Relaxed crystal structures

Ba8Zn15SnO24 (Fmm2), relaxed in r2SCANh:
{"group": "Fmm2", "cell": {"a": 8.634, "b": 14.08, "c": 21.358}, "sites": [["Ba", "4a", 0, 0, 0], ["Ba", "4a", 0, 0, 0.4908], ["Ba", "8c", 0, 0.2496, 0.495], ["Ba", "16e", 0.2484, 0.1252, 0.2506], ["Zn", "4a", 0, 0, 0.1518], ["Zn", "4a", 0, 0, 0.3419], ["Zn", "4a", 0, 0, 0.8505], ["Zn", "8c", 0, 0.2483, 0.8417], ["Zn", "8c", 0, 0.2486, 0.653], ["Zn", "16e", 0.2431, 0.1298, 0.0892], ["Zn", "16e", 0.2495, 0.1262, 0.4034], ["Sn", "4a", 0, 0, 0.6518], ["O", "4a", 0, 0, 0.2466], ["O", "4a", 0, 0, 0.7629], ["O", "8b", 0.25, 0.25, 0.142], ["O", "8b", 0.25, 0.25, 0.353], ["O", "8c", 0, 0.1265, 0.8934], ["O", "8c", 0, 0.1281, 0.3895], ["O", "8c", 0, 0.1295, 0.1029], ["O", "8c", 0, 0.1297, 0.5956], ["O", "8c", 0, 0.2487, 0.7474], ["O", "8d", 0.237, 0, 0.1331], ["O", "8d", 0.2407, 0, 0.3581], ["O", "16e", 0.249, 0.1259, 0.9962]]}

Ba7SrZn16O24 (Fmmm), relaxed in r2SCANh:
{"group": "Fmmm", "cell": {"a": 8.586, "b": 14.006, "c": 20.888}, "sites": [["Ba", "4a", 0, 0, 0], ["Ba", "8h", 0, 0.2513, 0], ["Ba", "16k", 0.25, 0.1249, 0.25], ["Sr", "4b", 0, 0, 0.5], ["Zn", "8i", 0, 0, 0.1555], ["Zn", "8i", 0, 0, 0.3447], ["Zn", "16m", 0, 0.2498, 0.345], ["Zn", "32p", 0.249, 0.1238, 0.4059], ["O", "8c", 0, 0.25, 0.25], ["O", "8i", 0, 0, 0.2502], ["O", "16j", 0.25, 0.25, 0.1422], ["O", "16m", 0, 0.1234, 0.3941], ["O", "16m", 0, 0.1253, 0.1058], ["O", "16n", 0.2482, 0, 0.1441], ["O", "16o", 0.2412, 0.3793, 0]]}

Ba8Zn15GeO24 (Fmm2), relaxed in r2SCANh:
{"group": "Fmm2", "cell": {"a": 8.591, "b": 13.991, "c": 21.405}, "sites": [["Ba", "4a", 0, 0, 0], ["Ba", "4a", 0, 0, 0.4903], ["Ba", "8c", 0, 0.2493, 0.4963], ["Ba", "16e", 0.2433, 0.1228, 0.7496], ["Zn", "4a", 0, 0, 0.1534], ["Zn", "4a", 0, 0, 0.3419], ["Zn", "4a", 0, 0, 0.8532], ["Zn", "8c", 0, 0.2491, 0.8414], ["Zn", "8c", 0, 0.2498, 0.6537], ["Zn", "16e", 0.2439, 0.1272, 0.0897], ["Zn", "16e", 0.2489, 0.1272, 0.4038], ["Ge", "4a", 0, 0, 0.6477], ["O", "4a", 0, 0, 0.2471], ["O", "4a", 0, 0, 0.7668], ["O", "8b", 0.25, 0.25, 0.1401], ["O", "8b", 0.25, 0.25, 0.352], ["O", "8c", 0, 0.1182, 0.5982], ["O", "8c", 0, 0.1282, 0.1037], ["O", "8c", 0, 0.1278, 0.8956], ["O", "8c", 0, 0.1291, 0.391], ["O", "8c", 0, 0.2481, 0.7467], ["O", "8d", 0.2391, 0, 0.3596], ["O", "8d", 0.2427, 0, 0.1353], ["O", "16e", 0.2495, 0.1263, 0.9971]]}

Ba8CdZn15O24 (Fmm2), relaxed in r2SCANh:
{"group": "Fmm2", "cell": {"a": 8.639, "b": 14.114, "c": 21.055}, "sites": [["Ba", "4a", 0, 0, 0], ["Ba", "4a", 0, 0, 0.4965], ["Ba", "8c", 0, 0.2498, 0.4994], ["Ba", "16e", 0.2478, 0.1254, 0.2464], ["Cd", "4a", 0, 0, 0.843], ["Zn", "4a", 0, 0, 0.1532], ["Zn", "4a", 0, 0, 0.3429], ["Zn", "4a", 0, 0, 0.65], ["Zn", "8c", 0, 0.249, 0.3425], ["Zn", "8c", 0, 0.2492, 0.6535], ["Zn", "16e", 0.2477, 0.1279, 0.4045], ["Zn", "16e", 0.2499, 0.1253, 0.0922], ["O", "4a", 0, 0, 0.2479], ["O", "4a", 0, 0, 0.7415], ["O", "8b", 0.25, 0.25, 0.1411], ["O", "8b", 0.25, 0.25, 0.3531], ["O", "8c", 0, 0.1253, 0.6048], ["O", "8c", 0, 0.126, 0.1059], ["O", "8c", 0, 0.1262, 0.3916], ["O", "8c", 0, 0.134, 0.897], ["O", "8c", 0, 0.2492, 0.7478], ["O", "8d", 0.2409, 0, 0.3577], ["O", "8d", 0.2466, 0, 0.1392], ["O", "16e", 0.249, 0.125, 0.4985]]}

Ba8Zn15BeO24 (Fmm2), relaxed in r2SCANh:
{"group": "Fmm2", "cell": {"a": 8.644, "b": 13.999, "c": 20.7}, "sites": [["Ba", "4a", 0, 0, 0], ["Ba", "4a", 0, 0, 0.4944], ["Ba", "8c", 0, 0.2492, 0.0009], ["Ba", "16e", 0.2497, 0.1247, 0.7517], ["Zn", "4a", 0, 0, 0.1589], ["Zn", "4a", 0, 0, 0.655], ["Zn", "4a", 0, 0, 0.8444], ["Zn", "8c", 0, 0.244, 0.3446], ["Zn", "8c", 0, 0.2496, 0.6556], ["Zn", "16e", 0.2462, 0.123, 0.9044], ["Zn", "16e", 0.2494, 0.1241, 0.5946], ["Be", "4a", 0, 0, 0.3388], ["O", "4a", 0, 0, 0.2599], ["O", "4a", 0, 0, 0.7485], ["O", "8b", 0.25, 0.25, 0.142], ["O", "8b", 0.25, 0.25, 0.3588], ["O", "8c", 0, 0.1046, 0.3778], ["O", "8c", 0, 0.1235, 0.6069], ["O", "8c", 0, 0.1252, 0.1065], ["O", "8c", 0, 0.1323, 0.8949], ["O", "8c", 0, 0.2495, 0.7499], ["O", "8d", 0.2316, 0, 0.8566], ["O", "8d", 0.2425, 0, 0.1448], ["O", "16e", 0.2452, 0.1247, 0.4991]]}

Ba7CaZn16O24 (Fmmm), relaxed in r2SCANh:
{"group": "Fmmm", "cell": {"a": 8.557, "b": 13.965, "c": 20.902}, "sites": [["Ba", "4a", 0, 0, 0], ["Ba", "8h", 0, 0.2532, 0], ["Ba", "16k", 0.25, 0.1249, 0.25], ["Ca", "4b", 0, 0, 0.5], ["Zn", "8i", 0, 0, 0.1553], ["Zn", "8i", 0, 0, 0.3445], ["Zn", "16m", 0, 0.2499, 0.1547], ["Zn", "32p", 0.2477, 0.1227, 0.4062], ["O", "8c", 0, 0.25, 0.25], ["O", "8i", 0, 0, 0.2502], ["O", "16j", 0.25, 0.25, 0.1412], ["O", "16m", 0, 0.1226, 0.3938], ["O", "16m", 0, 0.1256, 0.1043], ["O", "16n", 0.2463, 0, 0.145], ["O", "16o", 0.2306, 0.3841, 0]]}

Ba8PbZn15O24 (Fmm2), relaxed in r2SCANh:
{"group": "Fmm2", "cell": {"a": 8.675, "b": 14.147, "c": 21.272}, "sites": [["Ba", "4a", 0, 0, 0], ["Ba", "4a", 0, 0, 0.4914], ["Ba", "8c", 0, 0.2498, 0.498], ["Ba", "16e", 0.2448, 0.1262, 0.2414], ["Pb", "4a", 0, 0, 0.8396], ["Zn", "4a", 0, 0, 0.1501], ["Zn", "4a", 0, 0, 0.3408], ["Zn", "4a", 0, 0, 0.6427], ["Zn", "8c", 0, 0.2479, 0.6504], ["Zn", "8c", 0, 0.2498, 0.3394], ["Zn", "16e", 0.2433, 0.1311, 0.4029], ["Zn", "16e", 0.2497, 0.1256, 0.0888], ["O", "4a", 0, 0, 0.245], ["O", "4a", 0, 0, 0.7313], ["O", "8b", 0.25, 0.25, 0.1386], ["O", "8b", 0.25, 0.25, 0.3485], ["O", "8c", 0, 0.1258, 0.6004], ["O", "8c", 0, 0.1274, 0.1038], ["O", "8c", 0, 0.1304, 0.3904], ["O", "8c", 0, 0.1388, 0.8981], ["O", "8c", 0, 0.2486, 0.7445], ["O", "8d", 0.2287, 0, 0.3595], ["O", "8d", 0.2422, 0, 0.1346], ["O", "16e", 0.2492, 0.1253, 0.4962]]}

Ba8MgZn15O24 (Fmm2), relaxed in r2SCANh:
{"group": "Fmm2", "cell": {"a": 8.581, "b": 14.111, "c": 20.913}, "sites": [["Ba", "4a", 0, 0, 0], ["Ba", "4a", 0, 0, 0.4984], ["Ba", "8c", 0, 0.2499, 0.5009], ["Ba", "16e", 0.2491, 0.1253, 0.2508], ["Mg", "4a", 0, 0, 0.6548], ["Zn", "4a", 0, 0, 0.1559], ["Zn", "4a", 0, 0, 0.3447], ["Zn", "4a", 0, 0, 0.8437], ["Zn", "8c", 0, 0.2499, 0.6558], ["Zn", "8c", 0, 0.2498, 0.8451], ["Zn", "16e", 0.249, 0.1247, 0.5951], ["Zn", "16e", 0.2495, 0.1251, 0.906], ["O", "4a", 0, 0, 0.2502], ["O", "4a", 0, 0, 0.7497], ["O", "8b", 0.25, 0.25, 0.1431], ["O", "8b", 0.25, 0.25, 0.358], ["O", "8c", 0, 0.1241, 0.1082], ["O", "8c", 0, 0.1252, 0.3931], ["O", "8c", 0, 0.1254, 0.6076], ["O", "8c", 0, 0.1246, 0.8927], ["O", "8c", 0, 0.2499, 0.2505], ["O", "8d", 0.2449, 0, 0.644], ["O", "8d", 0.2489, 0, 0.358], ["O", "16e", 0.2498, 0.1248, 0.0005]]}
